Relaxed surfaces of Mn2Ni3In (P-3m1)

Miller indices refer to the conventional cell with roughly a = 4.2 Å, c = 10.4 Å. A slab's termination, or an adsorbate's site, needn't be the most stable one. Unless it was free, the lattice is the bulk crystal's, which may come from another functional.

A (10-14) slab (10 In, 20 Mn and 30 Ni atoms, net moment 95.9 μB), relaxed in r2SCAN:
60
Lattice="4.2084 0 0 0 17.9021 0 0 0 22.9839" pbc="T T F"
In 2.104 3.022 6.888
In 2.104 9.051 6.961
Mn 2.104 6.058 7.229
Mn 2.104 17.866 7.235
Mn 2.104 11.957 7.326
Mn 2.104 14.87 7.277
Ni 0 1.611 7.395
Ni 0 4.45 7.377
Ni 0 7.631 7.409
Ni 0 16.264 7.435
Ni 0 10.499 7.498
Ni 0 13.424 7.509
Ni 2.104 1.591 9.293
Ni 2.104 4.476 9.26
Ni 2.104 16.342 9.322
In 0 0.017 9.379
Mn 0 3.041 9.383
In 0 6.039 9.37
Ni 2.104 7.632 9.389
Mn 0 9.029 9.434
Ni 2.104 10.488 9.444
Mn 0 11.944 9.423
Ni 2.104 13.383 9.385
Mn 0 14.887 9.42
Mn 2.104 0.048 11.492
Ni 0 1.545 11.469
In 2.104 3.068 11.46
Ni 0 4.618 11.53
Mn 2.104 6.066 11.467
Ni 0 7.556 11.52
Mn 2.104 8.999 11.492
Ni 0 10.441 11.464
Mn 2.104 11.931 11.517
Ni 0 13.38 11.454
In 2.104 14.929 11.524
Ni 0 16.452 11.515
Ni 2.104 7.509 13.54
Mn 0 8.968 13.55
In 0 0.078 13.605
Mn 0 3.11 13.564
Ni 2.104 4.615 13.599
Mn 0 6.053 13.561
Ni 2.104 10.365 13.595
In 0 11.959 13.614
Mn 0 14.956 13.601
Ni 2.104 1.655 13.662
Ni 2.104 13.521 13.724
Ni 2.104 16.406 13.691
Ni 0 1.734 15.549
Ni 0 4.573 15.474
Ni 0 7.498 15.486
Ni 0 10.366 15.575
Ni 0 13.548 15.607
Ni 0 16.386 15.589
Mn 2.104 0.131 15.749
Mn 2.104 3.128 15.707
Mn 2.104 6.04 15.658
Mn 2.104 11.939 15.755
In 2.104 8.947 16.023
In 2.104 14.975 16.095

A (11-20) slab (10 In, 20 Mn and 30 Ni atoms, net moment 96 μB), relaxed in r2SCAN:
60
Lattice="7.2891 0 0 0 10.3905 0 0 0 22.7567" pbc="T T F"
In 4.871 3.398 6.832
In 2.418 6.993 6.832
Mn 0 5.195 7.12
Mn 0 0 7.174
Mn 2.423 1.717 7.176
Mn 4.866 8.673 7.176
Ni 7.239 2.477 7.316
Ni 2.529 4.42 7.294
Ni 4.76 5.971 7.294
Ni 0.05 7.914 7.316
Ni 4.892 0.82 7.39
Ni 2.397 9.571 7.39
Ni 3.685 2.547 9.238
Ni 6.03 4.306 9.201
Ni 1.259 6.085 9.201
Ni 3.604 7.844 9.238
Mn 3.645 0 9.297
Ni 1.219 0.807 9.293
Mn 6.08 1.702 9.31
In 1.223 3.466 9.272
Mn 3.645 5.195 9.304
In 6.066 6.924 9.272
Mn 1.209 8.689 9.31
Ni 6.07 9.584 9.293
Mn 0 0 11.378
Ni 4.864 0.785 11.378
Mn 2.459 1.713 11.378
Ni 0.035 2.497 11.378
In 4.882 3.442 11.378
Ni 2.437 4.341 11.378
Mn 0 5.195 11.378
Ni 4.852 6.049 11.378
In 2.407 6.949 11.378
Ni 7.254 7.893 11.378
Mn 4.83 8.677 11.378
Ni 2.426 9.606 11.378
Mn 6.08 1.702 13.447
Mn 1.209 8.689 13.447
Mn 3.645 0 13.46
Ni 1.219 0.807 13.464
Ni 3.685 2.547 13.519
In 1.223 3.466 13.485
Mn 3.645 5.195 13.453
In 6.066 6.924 13.485
Ni 3.604 7.844 13.519
Ni 6.07 9.584 13.464
Ni 6.03 4.306 13.555
Ni 1.259 6.085 13.555
Ni 4.892 0.82 15.367
Ni 7.239 2.477 15.44
Ni 0.05 7.914 15.44
Ni 2.397 9.571 15.367
Ni 2.529 4.42 15.462
Ni 4.76 5.971 15.462
Mn 0 0 15.583
Mn 2.423 1.717 15.581
Mn 0 5.195 15.637
Mn 4.866 8.673 15.581
In 4.871 3.398 15.925
In 2.418 6.993 15.925

A (10-13) slab (10 In, 20 Mn and 30 Ni atoms, net moment 96.8 μB), relaxed in r2SCAN with the first 22 atoms held:
60
Lattice="4.2084 0 0 2.1042 15.0833 0 0 0 26.6307" pbc="T T F"
Ni 2.104 2.114 11.158
In 4.208 0.605 11.334
Ni 4.208 14.154 11.482
Mn 2.104 12.73 11.747
Ni 4.208 11.226 11.929
Mn 2.104 9.8 12.191
Ni 4.208 8.373 12.454
Mn 2.104 6.87 12.635
Ni 4.208 5.446 12.9
In 2.104 3.911 13.049
Ni 4.208 2.402 13.225
Mn 2.104 0.937 13.447
Ni 2.104 14.555 13.668
In 4.208 13.047 13.844
Ni 2.104 11.512 13.993
Mn 4.208 10.088 14.258
Ni 2.104 8.584 14.439
Mn 4.208 7.158 14.702
Ni 2.104 5.731 14.964
Mn 4.208 4.228 15.146
Ni 2.104 2.804 15.411
In 4.208 1.269 15.559
Mn 2.104 15.014 7.315
In 2.104 9.162 7.721
Mn 2.104 12.099 7.652
Ni 4.208 13.546 7.669
Ni 4.208 10.672 8.037
Mn 2.104 6.266 8.425
Ni 4.208 7.811 8.371
In 2.104 3.215 8.531
Ni 4.208 4.718 8.772
Ni 4.208 1.809 9.088
Mn 2.104 0.337 9.198
Ni 2.104 13.838 9.476
Mn 4.208 12.398 9.726
Ni 2.104 10.959 9.953
Mn 4.208 9.504 10.158
Ni 2.104 8.118 10.341
In 4.208 6.546 10.559
Ni 2.104 4.987 10.665
Mn 4.208 3.574 10.943
Ni 4.208 14.791 15.819
Mn 2.104 13.354 15.93
Ni 4.208 11.952 16.217
In 2.104 10.402 16.33
Ni 4.208 8.839 16.552
Mn 2.104 7.455 16.723
Ni 4.208 6.014 16.922
Mn 2.104 4.545 17.157
Ni 4.208 3.093 17.499
Mn 2.104 1.537 17.673
Ni 2.104 15.025 17.733
Ni 2.104 12.223 18.111
In 4.208 13.692 18.408
Ni 2.104 9.139 18.523
Mn 4.208 10.693 18.47
Ni 2.104 6.304 18.839
Ni 2.104 3.543 19.225
Mn 4.208 4.926 19.188
In 4.208 7.811 19.183

A (0001) slab (4 In, 8 Mn and 12 Ni atoms, net moment 38.7 μB), relaxed in r2SCAN with the first 10 atoms held:
24
Lattice="4.2084 0 0 0 7.2891 0 0 0 24.7305" pbc="T T F"
Ni 0 0 10.728
Ni 2.104 3.645 10.728
Mn 2.104 1.215 11.517
Mn 0 4.859 11.517
Ni 0 2.43 12.421
Ni 2.104 6.074 12.421
Mn 0 0 13.214
Mn 2.104 3.645 13.214
Ni 2.104 1.215 14.006
Ni 0 4.859 14.006
Ni 2.104 6.13 7.388
Mn 0 0.08 8.05
Mn 2.104 3.639 8.06
Ni 0 4.956 8.744
Ni 2.104 1.16 8.948
In 0 2.471 9.639
In 2.104 6.051 9.858
Mn 0 2.44 14.83
Mn 2.104 6.069 14.954
Ni 0 0.046 15.63
Ni 2.104 3.609 15.691
In 0 4.993 16.731
In 2.104 1.078 16.782
Ni 0 2.495 17.108
